Relaxed point defects in Al6MgSiAs8 (P-421m)

Each is one defect in a periodic cell, named by the atoms that it adds and removes. Nearby atoms may have rearranged, and its site needn't be the most stable one. Unless it was free, the lattice is the bulk crystal's, which may come from another functional.

One interstitial As atom (Al48As65Mg8Si8, charge -1), loosely relaxed in r2SCAN:
129
Lattice="11.4433 0 0 0 11.4433 0 0 0 22.4739" pbc="T T T"
Al 11.438 5.693 0.018
Al 0.052 11.41 0.052
As 1.682 9.892 1.105
As 4.276 1.281 1.29
As 9.824 1.297 1.323
As 4.21 6.988 1.343
As 7.259 10.091 1.341
As 1.569 4.367 1.38
As 7.272 4.402 1.37
As 9.934 7.064 1.416
Si 3.044 11.187 2.554
Mg 5.723 2.851 2.723
Mg 11.404 2.856 2.678
Mg 5.721 8.563 2.695
Mg 0.044 8.713 2.742
Si 2.865 5.716 2.818
Si 8.558 5.751 2.835
Si 8.546 11.42 2.815
As 1.023 0.448 3.239
As 7.209 1.375 4.187
As 4.266 4.38 4.19
As 9.925 4.371 4.154
As 1.492 7.103 4.166
As 7.172 7.104 4.189
As 4.292 10.046 4.198
As 9.861 10.063 4.239
As 1 2.172 4.957
Al 5.734 0.02 5.591
Al 11.394 0.065 5.62
Al 8.589 2.861 5.599
Al 0.004 5.721 5.58
Al 5.721 5.747 5.604
Al 2.856 8.595 5.574
Al 8.504 8.582 5.609
Al 2.982 3.071 5.797
As 4.358 1.473 7.039
As 7.12 4.279 7.004
As 4.303 7.203 7.02
As 10.023 7.195 6.985
As 1.396 10.021 6.969
As 7.081 9.997 7.043
As 9.917 1.425 7.099
As 1.4 4.416 7.154
Al 2.846 0.019 8.36
Al 11.411 2.865 8.431
Al 8.58 5.737 8.371
Al 11.423 8.621 8.413
Al 8.489 0.009 8.455
Al 5.738 2.887 8.475
Al 2.856 5.829 8.473
Al 5.69 8.598 8.465
As 1.432 1.431 9.809
As 4.274 4.333 9.84
As 9.984 4.32 9.831
As 7.152 7.146 9.823
As 4.25 10.048 9.836
As 9.975 10.031 9.831
As 7.116 1.438 9.897
As 1.409 7.222 9.866
Al 11.43 0.011 11.216
Al 2.847 2.873 11.22
Al 8.576 2.877 11.241
Al 5.723 5.73 11.241
Al 11.429 5.741 11.226
Al 8.572 8.581 11.231
Al 5.682 0.008 11.261
Al 2.842 8.626 11.258
As 10.018 1.451 12.637
As 1.405 4.29 12.631
As 4.292 7.176 12.637
As 10.013 7.169 12.649
As 7.125 10 12.641
As 4.269 1.453 12.656
As 7.131 4.284 12.653
As 1.396 10.026 12.656
Al 2.843 0.005 14.024
Al 8.575 0.001 14.002
Al 2.855 5.722 14.004
Al 8.579 5.719 14.012
Al 5.709 2.86 14.081
Al 11.437 2.864 14.073
Al 5.713 8.581 14.079
Al 11.439 8.584 14.082
As 1.437 1.393 15.449
As 7.174 1.398 15.448
As 7.177 7.12 15.441
As 9.981 10.044 15.445
As 4.247 4.313 15.452
As 9.976 4.315 15.452
As 1.455 7.116 15.454
As 4.256 10.041 15.453
Al 2.844 2.836 16.843
Al 5.724 5.711 16.838
Al 8.59 8.571 16.835
Al 8.584 2.846 16.859
Al 11.44 5.709 16.86
Al 2.864 8.572 16.858
Al 5.722 11.434 16.857
Al 11.44 11.432 16.867
As 4.334 1.473 18.245
As 1.349 4.183 18.24
As 7.078 4.213 18.241
As 4.375 7.203 18.24
As 10.063 7.202 18.245
As 7.117 9.94 18.231
As 10.082 1.485 18.264
As 1.366 9.928 18.26
Si 5.713 2.834 19.595
Mg 2.896 5.643 19.645
Si 0 8.549 19.62
Si 5.776 8.554 19.586
Si 11.442 2.842 19.655
Mg 8.594 5.684 19.71
Mg 2.858 11.412 19.736
Mg 8.629 11.395 19.715
As 7.056 1.517 20.989
As 1.297 7.12 20.966
As 4.444 9.841 21.003
As 1.326 1.52 21.087
As 4.419 4.15 21.057
As 10.113 4.154 21.096
As 7.068 7.237 21.056
As 10.159 9.872 21.085
Al 2.936 8.369 22.254
Al 8.526 2.831 22.429
Al 5.752 5.685 22.439
Al 5.776 11.403 22.377
Al 2.881 2.828 22.454
Al 8.611 8.553 22.457

One interstitial As atom (Al48As65Mg8Si8, charge -3), relaxed in r2SCAN:
129
Lattice="11.4433 0 0 0 11.4433 0 0 0 22.4739" pbc="T T T"
Al 2.867 2.843 0.045
Al 8.59 2.862 0.046
Al 11.441 5.713 0.047
Al 0.016 11.436 0.045
As 4.269 1.278 1.324
As 7.189 4.425 1.331
As 4.168 7.016 1.345
As 9.878 7.114 1.331
As 1.582 10.034 1.324
As 7.288 10.134 1.345
As 9.933 1.336 1.433
As 1.524 4.368 1.434
Si 8.453 5.851 2.721
Mg 5.733 8.571 2.665
Si 3.013 11.291 2.713
Mg 5.724 2.853 2.803
Mg 0.008 8.58 2.802
Si 2.865 5.713 2.851
Si 8.59 11.438 2.852
Mg 0.012 2.846 2.951
As 1.695 1.167 4.013
As 9.775 4.528 4.024
As 7.279 1.382 4.237
As 4.173 4.326 4.239
As 1.478 7.024 4.237
As 7.15 7.154 4.193
As 4.315 9.989 4.189
As 9.977 10.13 4.239
Al 5.724 0.015 5.603
Al 11.389 0.249 5.639
Al 8.838 2.79 5.643
Al 2.613 2.914 5.64
Al 0.069 5.465 5.642
Al 5.727 5.694 5.604
Al 2.845 8.58 5.602
Al 8.61 8.575 5.604
As 0.017 2.841 5.679
As 4.268 1.493 6.971
As 7.184 4.218 6.972
As 10.086 7.119 6.972
As 4.37 7.221 7.018
As 7.082 9.933 7.019
As 1.365 10.035 6.97
As 9.774 1.186 7.364
As 1.673 4.528 7.363
Al 0.005 2.854 8.232
Al 2.855 0.003 8.354
Al 5.725 2.855 8.41
Al 8.595 5.708 8.356
Al 0.005 8.577 8.41
Al 5.725 8.578 8.468
Al 3.065 5.921 8.604
Al 8.381 11.238 8.605
As 1.422 1.437 9.769
As 10.032 4.273 9.767
As 7.181 7.124 9.842
As 4.27 10.033 9.842
As 7.066 1.404 9.913
As 4.381 4.308 9.909
As 1.455 7.235 9.914
As 9.996 9.922 9.909
Al 0.004 0.005 11.182
Al 2.855 2.856 11.18
Al 8.595 2.858 11.179
Al 0.002 5.708 11.182
Al 5.788 5.713 11.284
Al 8.59 8.516 11.285
Al 2.862 8.641 11.287
Al 5.661 11.441 11.287
As 10.027 1.438 12.62
As 1.423 4.275 12.621
As 4.258 1.454 12.682
As 7.192 4.258 12.68
As 10.044 7.112 12.681
As 4.318 7.169 12.659
As 1.405 10.043 12.681
As 7.133 9.986 12.659
Al 2.84 0.019 14.047
Al 2.863 5.714 13.997
Al 8.609 5.693 14.048
Al 8.588 11.44 13.997
Al 0.004 2.855 14.055
Al 5.725 2.857 14.078
Al 0.003 8.578 14.079
Al 5.726 8.577 14.098
As 1.447 1.413 15.481
As 7.187 1.394 15.458
As 4.262 4.316 15.46
As 10.005 4.297 15.48
As 1.466 7.115 15.458
As 7.191 7.112 15.465
As 4.259 10.044 15.464
As 9.986 10.041 15.459
Al 2.863 2.859 16.875
Al 8.589 2.85 16.872
Al 0.009 5.714 16.871
Al 5.726 5.714 16.86
Al 2.865 8.577 16.861
Al 8.589 8.577 16.86
Al 0.001 11.441 16.873
Al 5.727 11.438 16.861
As 4.365 1.485 18.266
As 10.093 1.501 18.273
As 1.358 4.21 18.272
As 7.089 4.223 18.265
As 4.358 7.207 18.254
As 10.079 7.214 18.266
As 1.374 9.939 18.266
As 7.096 9.944 18.254
Si 5.728 2.854 19.643
Si 0.006 8.575 19.643
Si 5.727 8.576 19.615
Mg 8.599 0.001 19.701
Si 0.005 2.855 19.677
Mg 2.859 5.704 19.702
Mg 8.592 5.711 19.738
Mg 2.863 11.44 19.738
As 7.091 1.553 21.049
As 1.306 7.212 21.05
As 1.331 1.529 21.106
As 4.368 4.155 21.053
As 10.124 4.18 21.106
As 7.037 7.266 21.053
As 4.418 9.887 21.052
As 10.147 9.934 21.053
Al 5.683 5.709 22.416
Al 2.862 8.528 22.41
Al 8.594 8.619 22.416
Al 5.777 11.441 22.411

One interstitial As atom (Al48As65Mg8Si8, charge +2, atomic moments summing to 0.5 μB), loosely relaxed in r2SCAN:
129
Lattice="11.4433 0 0 0 11.4433 0 0 0 22.4739" pbc="T T T"
Al 0.004 5.742 -0.002
Al 2.834 8.573 0.011
Al 0.005 11.404 0.01
Mg 5.679 2.797 0.877
As 3.843 0.969 1.082
As 7.399 4.525 1.345
As 9.915 1.319 1.373
As 1.518 4.384 1.402
As 4.193 7.038 1.372
As 9.929 7.055 1.414
As 1.491 10.061 1.443
As 7.259 10.085 1.403
Si 8.576 0.01 2.788
Mg 11.432 2.836 2.773
Si 2.885 5.699 2.788
Mg 11.424 8.547 2.837
Mg 5.712 8.554 2.773
Si 8.639 5.763 2.895
Si 2.801 11.367 2.943
As 5.034 2.155 3.418
As 1.477 1.365 4.245
As 9.98 4.364 4.228
As 1.553 7.028 4.228
As 7.241 7.104 4.228
As 4.242 10.043 4.245
As 9.904 10.118 4.226
As 7.242 1.357 4.282
As 4.233 4.363 4.28
Al 11.423 -0.001 5.645
Al 2.876 8.546 5.646
Al 2.851 2.817 5.682
Al 8.61 2.94 5.662
Al 0.032 5.707 5.65
Al 5.816 5.733 5.661
Al 8.582 8.601 5.651
Al 5.693 11.418 5.681
As 10.018 1.457 7.034
As 4.334 7.14 7.034
As 10.059 7.184 7.02
As 1.398 9.966 7.017
As 4.319 1.443 7.08
As 1.403 4.246 7.061
As 7.134 4.259 7.079
As 7.121 9.972 7.062
Al 2.867 5.701 8.43
Al 8.608 5.733 8.426
Al 2.848 11.414 8.425
Al 8.576 11.436 8.43
Al 5.722 2.847 8.518
Al 11.432 2.849 8.495
Al 0.008 8.575 8.485
Al 5.724 8.557 8.495
As 1.434 1.398 9.847
As 4.273 10.001 9.849
As 10.004 10.017 9.849
As 7.17 1.406 9.87
As 4.28 4.294 9.869
As 10.003 4.301 9.857
As 1.45 7.129 9.85
As 7.177 7.129 9.857
Al 2.854 2.84 11.259
Al 8.59 2.857 11.268
Al 0.008 5.713 11.261
Al 5.732 5.714 11.265
Al 2.861 8.568 11.267
Al 8.589 8.576 11.262
Al 0 11.43 11.263
Al 5.715 11.423 11.257
As 4.298 1.422 12.659
As 10.031 1.435 12.665
As 1.418 4.263 12.662
As 7.149 4.274 12.667
As 4.312 7.155 12.665
As 10.031 7.155 12.662
As 1.418 9.987 12.665
As 7.137 9.987 12.661
Al 2.865 5.709 14.021
Al 8.591 5.718 14.038
Al 2.858 11.426 14.036
Al 8.582 11.434 14.021
Al 5.721 2.847 14.08
Al 0.002 2.851 14.105
Al 0.002 8.571 14.1
Al 5.725 8.572 14.106
As 1.46 1.389 15.481
As 7.176 1.394 15.456
As 4.267 4.301 15.456
As 9.99 4.313 15.483
As 1.467 7.109 15.464
As 7.187 7.117 15.483
As 4.263 10.028 15.483
As 9.984 10.037 15.464
Al 8.57 2.849 16.853
Al 2.868 2.855 16.86
Al 0.016 5.716 16.871
Al 5.723 5.696 16.853
Al 2.861 8.558 16.871
Al 8.591 8.587 16.871
Al 5.729 11.438 16.859
Al 11.434 11.431 16.869
As 4.358 1.484 18.279
As 10.045 1.484 18.27
As 1.394 4.219 18.281
As 7.088 4.214 18.284
As 4.36 7.171 18.27
As 10.089 7.215 18.265
As 1.36 9.929 18.265
As 7.093 9.963 18.281
Si 5.721 2.846 19.624
Si 11.431 2.854 19.587
Si 0.003 8.571 19.632
Si 5.729 8.557 19.588
Mg 8.596 5.722 19.702
Mg 2.855 11.424 19.699
Mg 2.868 5.712 19.765
Mg 8.586 11.437 19.766
As 1.267 1.5 21.028
As 10.174 4.21 21.041
As 7.085 7.3 21.042
As 4.374 9.836 21.028
As 1.321 7.261 21.09
As 10.137 9.891 21.088
As 7.03 1.583 21.175
As 4.457 4.156 21.174
Al 2.704 2.88 22.385
Al 5.754 11.271 22.386
Al 8.705 2.935 22.465
Al 5.809 5.829 22.463
Al 8.618 8.574 22.472

One interstitial As atom (Al48As65Mg8Si8, charge -2, atomic moments summing to 0.4 μB), relaxed in r2SCAN:
129
Lattice="11.4433 0 0 0 11.4433 0 0 0 22.4739" pbc="T T T"
Al 2.862 2.849 0.031
Al 8.594 2.859 0.031
Al 0.002 5.709 0.031
Al 0.012 11.442 0.03
As 4.257 1.293 1.328
As 7.206 4.418 1.335
As 9.889 7.103 1.332
As 1.571 10.052 1.331
As 9.934 1.339 1.43
As 1.52 4.367 1.432
As 4.168 7.016 1.356
As 7.287 10.134 1.356
Si 8.484 5.826 2.721
Mg 5.728 8.574 2.672
Si 2.984 11.327 2.714
Si 8.593 0 2.845
Mg 5.727 2.856 2.783
Si 2.86 5.709 2.846
Mg 0.007 8.58 2.782
Mg 0.006 2.849 2.94
As 1.655 1.205 4.056
As 9.806 4.496 4.065
As 7.266 1.38 4.231
As 4.186 4.328 4.232
As 1.479 7.038 4.23
As 7.167 7.137 4.175
As 4.291 10.013 4.174
As 9.973 10.117 4.232
Al 5.718 0.008 5.589
Al 5.734 5.702 5.588
Al 2.852 8.587 5.587
Al 8.6 8.57 5.589
Al 11.412 0.163 5.655
Al 8.752 2.817 5.659
Al 2.696 2.885 5.655
Al 0.038 5.551 5.656
As 0.001 2.833 5.845
As 4.29 1.473 6.991
As 7.16 4.238 6.99
As 10.064 7.143 6.99
As 4.383 7.235 6.992
As 7.069 9.921 6.994
As 1.385 10.014 6.989
As 9.782 1.194 7.321
As 1.662 4.517 7.308
Al 0.004 2.856 8.311
Al 5.725 2.856 8.426
Al 8.589 5.714 8.369
Al 0.004 8.577 8.426
Al 2.862 11.44 8.368
Al 3.077 5.929 8.547
Al 5.726 8.577 8.469
Al 8.371 11.222 8.557
As 1.431 1.429 9.782
As 10.021 4.283 9.783
As 7.175 7.127 9.843
As 4.276 10.027 9.843
As 7.089 1.397 9.891
As 4.359 4.314 9.888
As 1.463 7.212 9.888
As 9.99 9.941 9.891
Al 11.441 0.004 11.193
Al 8.596 2.848 11.191
Al 2.855 2.862 11.192
Al 0.012 5.707 11.192
Al 5.776 5.714 11.281
Al 8.589 8.525 11.282
Al 2.863 8.627 11.281
Al 5.674 11.44 11.282
As 10.029 1.437 12.626
As 1.423 4.273 12.627
As 4.268 1.456 12.668
As 7.183 4.255 12.667
As 10.048 7.119 12.668
As 4.316 7.167 12.657
As 1.404 10.033 12.668
As 7.136 9.987 12.656
Al 2.846 0.013 14.035
Al 2.864 5.714 14.003
Al 8.606 5.696 14.035
Al 8.588 11.439 14.003
Al 0.004 2.855 14.066
Al 5.727 2.855 14.081
Al 0.005 8.576 14.081
Al 5.726 8.577 14.098
As 1.452 1.407 15.473
As 7.188 1.394 15.459
As 4.264 4.315 15.458
As 10 4.302 15.474
As 1.466 7.114 15.458
As 7.193 7.11 15.459
As 4.26 10.043 15.46
As 9.988 10.039 15.457
Al 2.865 2.855 16.872
Al 8.589 2.852 16.872
Al 0.007 5.714 16.871
Al 5.728 5.713 16.86
Al 2.865 8.577 16.861
Al 8.59 8.574 16.86
Al 0.004 11.438 16.871
Al 5.726 11.438 16.861
As 4.365 1.485 18.268
As 10.093 1.498 18.267
As 1.362 4.21 18.267
As 7.09 4.223 18.268
As 4.362 7.209 18.254
As 10.08 7.213 18.267
As 1.375 9.939 18.268
As 7.095 9.941 18.253
Si 5.728 2.854 19.642
Si 0.006 8.575 19.642
Si 5.728 8.576 19.619
Mg 8.597 -0.001 19.698
Si 0.005 2.855 19.664
Mg 2.861 5.707 19.699
Mg 8.589 5.714 19.738
Mg 2.866 11.437 19.738
As 1.329 1.531 21.097
As 7.086 1.548 21.055
As 4.374 4.161 21.056
As 10.126 4.178 21.097
As 1.313 7.22 21.056
As 7.037 7.266 21.065
As 4.419 9.885 21.063
As 10.144 9.931 21.056
Al 5.688 5.709 22.425
Al 2.862 8.535 22.422
Al 8.594 8.616 22.422
Al 5.772 11.441 22.42

One interstitial Mg atom (Al48As64Mg9Si8, charge +2), relaxed in r2SCAN:
129
Lattice="11.4433 0 0 0 11.4433 0 0 0 22.4739" pbc="T T T"
As 4.199 1.338 1.335
As 1.523 10.105 1.335
As 9.901 1.311 1.364
As 1.55 4.402 1.364
As 7.269 4.408 1.377
As 4.171 7.041 1.365
As 9.896 7.035 1.377
As 7.264 10.132 1.364
Si 2.861 0 2.69
Mg 5.727 2.866 2.704
Mg 11.365 2.939 2.657
Mg 5.799 8.505 2.657
Mg 11.438 8.576 2.705
Si 8.582 0 2.798
Si 2.861 5.721 2.798
Si 8.583 5.722 2.82
As 1.454 1.407 4.133
As 4.267 10.036 4.134
As 7.239 1.39 4.169
As 4.251 4.378 4.169
As 9.94 4.365 4.213
As 1.471 7.064 4.169
As 7.225 7.078 4.213
As 9.925 10.053 4.169
Al 5.85 -0.001 5.59
Al 11.313 0.001 5.59
Al 8.579 2.873 5.603
Al 2.859 2.99 5.591
Al 5.734 5.718 5.605
Al 11.432 5.725 5.605
Al 2.863 8.453 5.591
Al 8.586 8.57 5.603
Mg 2.859 0 5.658
As 4.346 1.485 7.038
As 10.02 1.476 7.031
As 1.384 4.283 7.032
As 7.122 4.261 7.017
As 4.338 7.16 7.032
As 10.042 7.181 7.018
As 1.375 9.957 7.038
As 7.144 9.966 7.031
Al 8.582 -0.001 8.411
Al 2.861 5.722 8.411
Al 8.582 5.721 8.401
Al 5.772 2.911 8.533
Al 11.434 2.868 8.476
Al 11.392 8.532 8.533
Al 5.731 8.574 8.476
Al 2.86 -0.001 8.57
As 9.996 4.308 9.84
As 7.169 7.135 9.84
As 1.417 1.444 9.878
As 7.167 1.406 9.851
As 4.266 4.305 9.851
As 1.454 7.137 9.851
As 4.304 9.999 9.878
As 9.997 10.036 9.851
Al 5.731 0.002 11.286
Al 2.862 2.87 11.288
Al 8.587 2.863 11.264
Al 5.724 5.724 11.262
Al 11.441 5.718 11.262
Al 2.859 8.572 11.288
Al 8.578 8.58 11.264
Al 11.433 11.441 11.286
As 4.306 1.444 12.665
As 10.02 1.447 12.667
As 1.412 4.284 12.668
As 7.139 4.278 12.654
As 4.31 7.158 12.667
As 10.026 7.165 12.654
As 1.416 9.999 12.664
As 7.144 9.995 12.667
Al 2.861 -0.001 14.038
Al 8.582 0 14.041
Al 2.861 5.721 14.041
Al 8.582 5.721 14.031
Al 0 2.86 14.113
Al 5.725 2.864 14.108
Al 5.722 8.583 14.113
Al 11.44 8.579 14.108
As 1.461 1.399 15.471
As 7.181 1.403 15.471
As 4.263 4.32 15.47
As 9.982 4.322 15.467
As 1.458 7.122 15.471
As 7.183 7.121 15.467
As 4.26 10.043 15.471
As 9.984 10.04 15.47
Al 5.722 0.001 16.872
Al 2.862 2.861 16.872
Al 8.583 2.863 16.872
Al 5.724 5.721 16.871
Al 11.441 5.721 16.871
Al 2.86 8.582 16.872
Al 8.583 8.58 16.872
Al 0 11.442 16.871
As 4.358 1.496 18.271
As 10.078 1.496 18.269
As 1.364 4.226 18.269
As 7.089 4.228 18.271
As 4.358 7.217 18.268
As 10.075 7.214 18.271
As 1.364 9.947 18.271
As 7.087 9.946 18.268
Si 5.723 2.862 19.626
Si 11.438 2.865 19.626
Si 5.727 8.577 19.626
Si 11.441 8.581 19.625
Mg 2.861 0 19.713
Mg 8.583 -0.001 19.713
Mg 2.861 5.722 19.713
Mg 8.583 5.721 19.727
As 1.316 1.545 21.065
As 7.044 1.546 21.071
As 4.408 4.183 21.07
As 10.127 4.178 21.083
As 1.313 7.26 21.07
As 7.038 7.265 21.083
As 4.406 9.898 21.064
As 10.122 9.896 21.071
Al 11.433 0.007 22.424
Al 2.854 2.871 22.422
Al 8.578 2.864 22.448
Al 5.724 5.718 22.449
Al 11.44 5.725 22.449
Al 2.868 8.573 22.422
Al 8.587 8.579 22.448
Al 5.732 11.435 22.423

One interstitial Al atom (Al49As64Mg8Si8, charge +3), relaxed in r2SCAN:
129
Lattice="11.4433 0 0 0 11.4433 0 0 0 22.4739" pbc="T T T"
As 4.206 1.344 1.314
As 1.517 10.098 1.314
As 9.913 1.311 1.375
As 1.55 4.389 1.375
As 7.271 4.41 1.372
As 9.894 7.034 1.372
As 4.171 7.054 1.375
As 7.251 10.132 1.375
Si 2.861 0 2.632
Mg 5.731 2.869 2.687
Mg 11.358 2.945 2.676
Mg 5.806 8.498 2.676
Mg 11.435 8.574 2.687
Si 8.582 0 2.792
Si 2.861 5.721 2.791
Si 8.583 5.721 2.812
As 1.51 1.352 4.177
As 7.24 1.397 4.159
As 4.259 4.38 4.159
As 9.933 4.371 4.223
As 1.463 7.063 4.159
As 7.231 7.073 4.222
As 9.925 10.045 4.159
As 4.211 10.091 4.178
Al 5.878 0.007 5.59
Al 8.576 2.873 5.603
Al 2.869 3.019 5.59
Al 5.734 5.716 5.603
Al 11.432 5.727 5.604
Al 2.853 8.424 5.59
Al 8.589 8.57 5.602
Al 11.286 11.436 5.59
Al 2.859 0 5.68
As 4.319 1.458 7.002
As 10.021 1.48 7.031
As 1.381 4.282 7.033
As 7.116 4.255 7.017
As 4.341 7.16 7.032
As 10.048 7.187 7.017
As 1.402 9.984 7.002
As 7.143 9.962 7.031
Al 8.582 -0.001 8.409
Al 2.861 5.722 8.41
Al 8.582 5.721 8.408
Al 11.432 2.871 8.482
Al 5.733 8.571 8.482
Al 5.792 2.931 8.57
Al 11.371 8.511 8.57
Al 2.86 11.442 8.589
As 9.995 4.308 9.84
As 7.17 7.134 9.84
As 1.415 1.446 9.877
As 7.167 1.397 9.853
As 4.257 4.304 9.853
As 1.463 7.139 9.854
As 4.307 9.996 9.877
As 9.998 10.045 9.853
Al 5.729 0 11.298
Al 11.436 0 11.298
Al 2.861 2.868 11.3
Al 8.587 2.866 11.27
Al 5.726 5.725 11.268
Al 11.438 5.717 11.269
Al 2.861 8.575 11.3
Al 8.578 8.577 11.271
As 4.305 1.443 12.668
As 10.02 1.449 12.668
As 1.411 4.284 12.669
As 7.137 4.278 12.654
As 4.311 7.158 12.669
As 10.028 7.166 12.655
As 1.416 10 12.667
As 7.145 9.994 12.668
Al 2.861 -0.001 14.045
Al 8.582 0 14.045
Al 2.861 5.721 14.045
Al 8.583 5.722 14.032
Al 5.725 2.864 14.113
Al 11.441 2.862 14.119
Al 5.723 8.581 14.119
Al 11.44 8.579 14.113
As 1.461 1.4 15.472
As 7.181 1.403 15.47
As 4.264 4.32 15.47
As 9.98 4.323 15.468
As 1.458 7.123 15.47
As 7.184 7.12 15.467
As 4.261 10.043 15.473
As 9.984 10.04 15.47
Al 5.722 0.002 16.871
Al 2.863 2.862 16.872
Al 8.582 2.863 16.871
Al 5.724 5.721 16.87
Al 11.441 5.722 16.87
Al 2.859 8.581 16.872
Al 8.583 8.58 16.871
Al -0.001 11.441 16.871
As 4.36 1.499 18.271
As 10.077 1.496 18.265
As 1.365 4.227 18.265
As 7.09 4.23 18.271
As 4.358 7.216 18.265
As 10.074 7.213 18.271
As 1.362 9.944 18.272
As 7.088 9.947 18.265
Si 5.726 2.865 19.624
Si 11.438 2.866 19.615
Si 5.728 8.576 19.616
Si 11.438 8.578 19.624
Mg 2.861 0 19.704
Mg 8.583 -0.001 19.706
Mg 2.861 5.722 19.706
Mg 8.582 5.721 19.724
As 1.314 1.545 21.056
As 7.05 1.549 21.072
As 4.41 4.189 21.072
As 10.129 4.177 21.078
As 1.311 7.254 21.072
As 7.036 7.266 21.079
As 4.407 9.897 21.055
As 10.115 9.894 21.072
Al 11.428 0.013 22.406
Al 2.848 2.875 22.405
Al 8.587 2.867 22.446
Al 5.726 5.725 22.447
Al 11.438 5.718 22.448
Al 2.873 8.567 22.404
Al 8.578 8.577 22.446
Al 5.737 11.43 22.406

One interstitial Si atom (Al48As64Mg8Si9, charge +4), relaxed in r2SCAN:
129
Lattice="11.4433 0 0 0 11.4433 0 0 0 22.4739" pbc="T T T"
Al 5.736 0.009 0.011
Al 5.704 5.71 0.012
Al 2.848 8.565 0.014
Al 8.592 8.598 0.013
Si -0.001 2.861 0.205
As 9.875 1.293 1.243
As 1.566 4.425 1.244
As 4.195 1.307 1.405
As 7.246 4.411 1.405
As 4.095 6.956 1.406
As 9.89 7.055 1.406
As 1.551 10.108 1.407
As 7.344 10.206 1.406
Mg 5.72 8.581 2.696
Mg 5.72 2.86 2.773
Si 8.574 5.727 2.849
Mg 11.442 8.581 2.774
Si 2.867 11.436 2.849
Mg 11.438 2.855 2.973
Si 2.9 5.761 3.025
Si 8.54 11.401 3.025
As 1.528 1.332 4.235
As 9.914 4.388 4.235
As 7.2 7.101 4.173
As 4.24 10.061 4.174
As 7.211 1.401 4.258
As 4.229 4.319 4.259
As 1.459 7.092 4.259
As 9.982 10.071 4.258
Al 5.734 5.744 5.641
Al 2.885 8.596 5.642
Al 8.557 8.568 5.642
Al 5.707 11.419 5.641
Al 0.012 0.003 5.682
Al 2.856 2.847 5.685
Al 8.585 2.873 5.684
Al 11.429 5.717 5.683
As 4.325 1.442 7.035
As 10.048 1.465 7.042
As 1.393 4.255 7.042
As 7.115 4.278 7.035
As 4.324 7.185 7.024
As 10.025 7.186 7.034
As 1.416 9.978 7.034
As 7.116 9.979 7.023
Al 2.863 5.724 8.408
Al 8.575 5.727 8.427
Al 2.866 11.436 8.428
Al 8.578 11.44 8.407
Al 5.72 2.86 8.483
Al 11.442 2.86 8.503
Al 5.72 8.582 8.488
Al 11.442 8.582 8.482
As 1.445 1.414 9.846
As 7.166 1.415 9.831
As 4.275 4.306 9.831
As 9.996 4.306 9.846
As 1.444 7.137 9.831
As 7.161 7.142 9.847
As 4.28 10.022 9.847
As 9.996 10.028 9.831
Al 5.726 0 11.243
Al 2.864 2.865 11.243
Al 8.577 2.855 11.242
Al 0.003 5.725 11.241
Al 5.715 5.72 11.243
Al 2.858 8.576 11.243
Al 8.583 8.587 11.243
Al 11.438 11.438 11.242
As 4.307 1.446 12.64
As 10.017 1.435 12.646
As 1.424 4.286 12.646
As 7.134 4.275 12.64
As 4.302 7.164 12.649
As 10.027 7.168 12.64
As 1.413 9.995 12.64
As 7.139 10 12.649
Al -0.001 2.86 14.05
Al 2.865 5.727 14.012
Al 8.574 5.728 13.984
Al 2.867 11.436 13.983
Al 8.576 11.437 14.012
Al 5.721 2.86 14.069
Al 5.72 8.582 14.073
Al 11.442 8.581 14.068
As 1.461 1.397 15.422
As 9.981 4.323 15.421
As 7.182 7.119 15.45
As 4.258 10.045 15.45
As 7.164 1.394 15.461
As 4.277 4.327 15.461
As 1.465 7.138 15.462
As 9.976 10.025 15.462
Al 2.868 2.844 16.792
Al 8.574 2.876 16.792
Al 5.734 5.733 16.848
Al 11.427 5.729 16.794
Al 2.874 8.595 16.847
Al 8.568 8.568 16.847
Al 0.015 11.434 16.794
Al 5.708 11.429 16.848
As 10.052 1.47 18.194
As 1.39 4.25 18.194
As 4.32 1.499 18.267
As 7.121 4.22 18.268
As 4.37 7.231 18.267
As 10.082 7.183 18.268
As 7.071 9.931 18.267
As 1.359 9.98 18.268
Si -0.001 2.86 19.413
Si 5.72 2.859 19.574
Si 5.72 8.581 19.641
Si 11.442 8.582 19.575
Mg 2.868 5.73 19.664
Mg 8.471 5.831 19.703
Mg 2.97 11.331 19.703
Mg 8.573 11.434 19.664
As 6.995 1.502 21.013
As 4.446 4.218 21.013
As 1.356 7.306 21.014
As 10.084 9.856 21.014
As 1.256 1.602 21.086
As 10.184 4.117 21.085
As 7.004 7.298 21.165
As 4.436 9.864 21.166
Al 3.052 2.865 22.421
Al 8.389 2.854 22.421
Al 0.004 5.912 22.423
Al 11.436 11.249 22.423
